Relaxed crystal structures

K2VF5·H2O (C2/c), relaxed in r2SCAN+U:
{"group": "C2/c", "cell": {"a": 9.62, "b": 7.991, "c": 7.842, "beta": 98.18}, "sites": [["K", "8f", 0.1994, 0.0048, 0.0369], ["V", "4e", 0, 0.2978, 0.25], ["O", "4e", 0, 0.5588, 0.25], ["H", "8f", 0.0298, 0.3728, 0.6574], ["F", "4e", 0, 0.0501, 0.25], ["F", "8f", 0.081, 0.2958, 0.4893], ["F", "8f", 0.1844, 0.3038, 0.1862]]}

V2OF2 (P-3m1), relaxed in r2SCAN+U:
{"group": "P-3m1", "cell": {"a": 3.202, "c": 6.478}, "sites": [["O", "1a", 0, 0, 0], ["V", "2d", "1/3", "2/3", 0.1734], ["F", "2d", "2/3", "1/3", 0.3272]]}

KV4O2F5 (Pmm2), relaxed in r2SCAN+U:
{"group": "Pmm2", "cell": {"a": 4.211, "b": 8.345, "c": 4.214}, "sites": [["K", "1a", 0, 0, 0], ["V", "1b", 0, 0.5, 0.4489], ["V", "1d", 0.5, 0.5, 0.9789], ["V", "2h", 0.5, 0.2452, 0.5069], ["O", "1b", 0, 0.5, 0.9492], ["O", "1d", 0.5, 0.5, 0.4765], ["F", "1c", 0.5, 0, 0.51], ["F", "2g", 0, 0.2367, 0.4812], ["F", "2h", 0.5, 0.2383, 0.0049]]}

V5OF8 (Immm), relaxed in r2SCAN+U:
{"group": "Immm", "cell": {"a": 9.702, "b": 11.168, "c": 3.24}, "sites": [["O", "2a", 0, 0, 0], ["V", "2b", 0, 0.5, 0.5], ["V", "4f", 0.3502, 0.5, 0], ["V", "4g", 0, 0.1962, 0], ["F", "4e", 0.2864, 0, 0], ["F", "4g", 0, 0.3816, 0], ["F", "8n", 0.3639, 0.3134, 0]]}

KVF3 (R-3m), relaxed in r2SCAN+U:
{"group": "R-3m", "cell": {"a": 5.865, "c": 36.643}, "sites": [["K", "3b", 0, 0, 0.5], ["K", "6c", 0, 0, 0.3725], ["K", "6c", 0, 0, 0.0987], ["V", "3a", 0, 0, 0], ["V", "6c", 0, 0, 0.198], ["V", "6c", 0, 0, 0.2702], ["F", "9d", 0.5, 0, 0.5], ["F", "18h", 0.8348, 0.1652, 0.0327], ["F", "18h", 0.5076, 0.4924, 0.0994]]}

KVF3 (R-3m), relaxed in PBE0:
{"group": "R-3m", "cell": {"a": 5.906, "c": 36.801}, "sites": [["K", "3b", 0, 0, 0.5], ["K", "6c", 0, 0, 0.3728], ["K", "6c", 0, 0, 0.0985], ["V", "3a", 0, 0, 0], ["V", "6c", 0, 0, 0.1979], ["V", "6c", 0, 0, 0.2706], ["F", "9d", 0.5, 0, 0.5], ["F", "18h", 0.8347, 0.1653, 0.0324], ["F", "18h", 0.5105, 0.4895, 0.0993]]}

KVF3 (Pm-3m), relaxed in PBE0:
{"group": "Pm-3m", "cell": {"a": 4.144}, "sites": [["K", "1b", 0.5, 0.5, 0.5], ["V", "1a", 0, 0, 0], ["F", "3d", 0.5, 0, 0]]}

K4V13O8F14 (Cmmm), relaxed in r2SCAN+U:
{"group": "Cmmm", "cell": {"a": 4.242, "b": 54.59, "c": 4.247}, "sites": [["V", "2a", 0, 0, 0], ["F", "2b", 0.5, 0, 0], ["F", "2d", 0, 0, 0.5], ["F", "4i", 0, 0.0376, 0], ["K", "4j", 0, 0.4624, 0.5], ["V", "4i", 0, 0.0752, 0], ["F", "4j", 0, 0.0752, 0.5], ["F", "4i", 0, 0.4248, 0], ["F", "4i", 0, 0.1127, 0], ["K", "4j", 0, 0.387, 0.5], ["V", "4i", 0, 0.1502, 0], ["F", "4j", 0, 0.1488, 0.5], ["F", "4i", 0, 0.3496, 0], ["O", "4i", 0, 0.1888, 0], ["O", "4j", 0, 0.3078, 0.5], ["V", "4j", 0, 0.1893, 0.5], ["V", "4i", 0, 0.3088, 0], ["V", "4i", 0, 0.2297, 0], ["V", "4j", 0, 0.2694, 0.5], ["O", "4j", 0, 0.2289, 0.5], ["O", "4i", 0, 0.2695, 0]]}

K5V12O6F17 (P4/mmm), relaxed in r2SCAN+U:
{"group": "P4/mmm", "cell": {"a": 4.24, "c": 29.052}, "sites": [["V", "1a", 0, 0, 0], ["V", "1c", 0.5, 0.5, 0], ["O", "2f", 0, 0.5, 0], ["V", "4i", 0, 0.5, 0.0737], ["O", "2g", 0, 0, 0.0752], ["O", "2h", 0.5, 0.5, 0.0733], ["V", "2g", 0, 0, 0.1476], ["F", "4i", 0, 0.5, 0.1498], ["F", "2g", 0, 0, 0.218], ["K", "2h", 0.5, 0.5, 0.2175], ["V", "2g", 0, 0, 0.2885], ["F", "4i", 0, 0.5, 0.2885], ["F", "2g", 0, 0, 0.359], ["K", "2h", 0.5, 0.5, 0.359], ["V", "2g", 0, 0, 0.4295], ["F", "4i", 0, 0.5, 0.4295], ["F", "1b", 0, 0, 0.5], ["K", "1d", 0.5, 0.5, 0.5]]}

K5V10O4F17 (Cmm2), relaxed in r2SCAN+U:
{"group": "Cmm2", "cell": {"a": 4.204, "b": 53.988, "c": 4.196}, "sites": [["K", "2a", 0, 0, 0], ["K", "4e", 0, 0.0761, 0.0003], ["K", "4e", 0, 0.1521, 0.9973], ["V", "4e", 0, 0.2293, 0.4339], ["V", "4e", 0, 0.2705, 0.9653], ["V", "4e", 0, 0.3097, 0.5007], ["V", "4e", 0, 0.3859, 0.5005], ["V", "4e", 0, 0.462, 0.4999], ["O", "4e", 0, 0.2317, 0.9322], ["O", "4e", 0, 0.2704, 0.4636], ["F", "2b", 0, 0.5, 0.4999], ["F", "4e", 0, 0.0381, 0.4999], ["F", "4e", 0, 0.1141, 0.5003], ["F", "4e", 0, 0.1888, 0.4774], ["F", "4e", 0, 0.3115, 0.9994], ["F", "4e", 0, 0.3478, 0.5034], ["F", "4e", 0, 0.3859, 0.0005], ["F", "4e", 0, 0.4239, 0.4998], ["F", "4e", 0, 0.462, 0.9999]]}

K5V10O4F17 (Cmmm), relaxed in r2SCAN+U:
{"group": "Cmmm", "cell": {"a": 4.221, "b": 54.482, "c": 4.197}, "sites": [["F", "2a", 0, 0, 0], ["K", "2c", 0.5, 0, 0.5], ["V", "4i", 0, 0.0377, 0], ["F", "4j", 0, 0.0377, 0.5], ["F", "4i", 0, 0.4623, 0], ["F", "4i", 0, 0.0754, 0], ["K", "4j", 0, 0.4245, 0.5], ["V", "4i", 0, 0.113, 0], ["F", "4j", 0, 0.1129, 0.5], ["F", "4i", 0, 0.3867, 0], ["F", "4i", 0, 0.1507, 0], ["K", "4j", 0, 0.3485, 0.5], ["V", "4i", 0, 0.1878, 0], ["O", "4j", 0, 0.1885, 0.5], ["F", "4i", 0, 0.307, 0], ["O", "4i", 0, 0.2298, 0], ["F", "4j", 0, 0.2688, 0.5], ["V", "4j", 0, 0.2237, 0.5], ["V", "4i", 0, 0.2691, 0]]}

K5V10O4F17 (P1), relaxed in r2SCAN+U:
{"group": "P1", "cell": {"a": 4.187, "b": 4.213, "c": 27.569, "alpha": 91.36, "beta": 90.82, "gamma": 91.92}, "sites": [["K", "1a", 0, 0, 0], ["K", "1a", 0.012, 0.0203, 0.1428], ["K", "1a", 0.4599, 0.4417, 0.6072], ["K", "1a", 0.4753, 0.4614, 0.7561], ["K", "1a", 0.4895, 0.4841, 0.8986], ["V", "1a", 0.462, 0.4737, 0.3722], ["V", "1a", 0.4925, 0.0033, 0.2944], ["V", "1a", 0.5066, 0.5106, 0.0665], ["V", "1a", 0.5199, 0.5312, 0.2161], ["V", "1a", 0.9414, 0.4484, 0.4523], ["V", "1a", 0.9537, 0.9318, 0.5342], ["V", "1a", 0.967, 0.9769, 0.3734], ["V", "1a", 0.968, 0.9497, 0.6827], ["V", "1a", 0.9829, 0.9736, 0.8322], ["V", "1a", 0.9961, 0.5058, 0.2957], ["O", "1a", 0.4673, 0.973, 0.37], ["O", "1a", 0.494, 0.5006, 0.2924], ["O", "1a", 0.9639, 0.4805, 0.3759], ["O", "1a", 0.9922, 0.0068, 0.2978], ["F", "1a", 0.0068, 0.5106, 0.0679], ["F", "1a", 0.0192, 0.5199, 0.2157], ["F", "1a", 0.4417, 0.4584, 0.4496], ["F", "1a", 0.4542, 0.9342, 0.54], ["F", "1a", 0.468, 0.9499, 0.6828], ["F", "1a", 0.4827, 0.9734, 0.831], ["F", "1a", 0.4988, 0.4986, 0.992], ["F", "1a", 0.5066, 0.0108, 0.0679], ["F", "1a", 0.5106, 0.0301, 0.2136], ["F", "1a", 0.5158, 0.5241, 0.1416], ["F", "1a", 0.9489, 0.951, 0.4567], ["F", "1a", 0.951, 0.4303, 0.5303], ["F", "1a", 0.9607, 0.9353, 0.608], ["F", "1a", 0.968, 0.4496, 0.6823], ["F", "1a", 0.9753, 0.9619, 0.7572], ["F", "1a", 0.9827, 0.4734, 0.831], ["F", "1a", 0.9902, 0.9852, 0.9068]]}
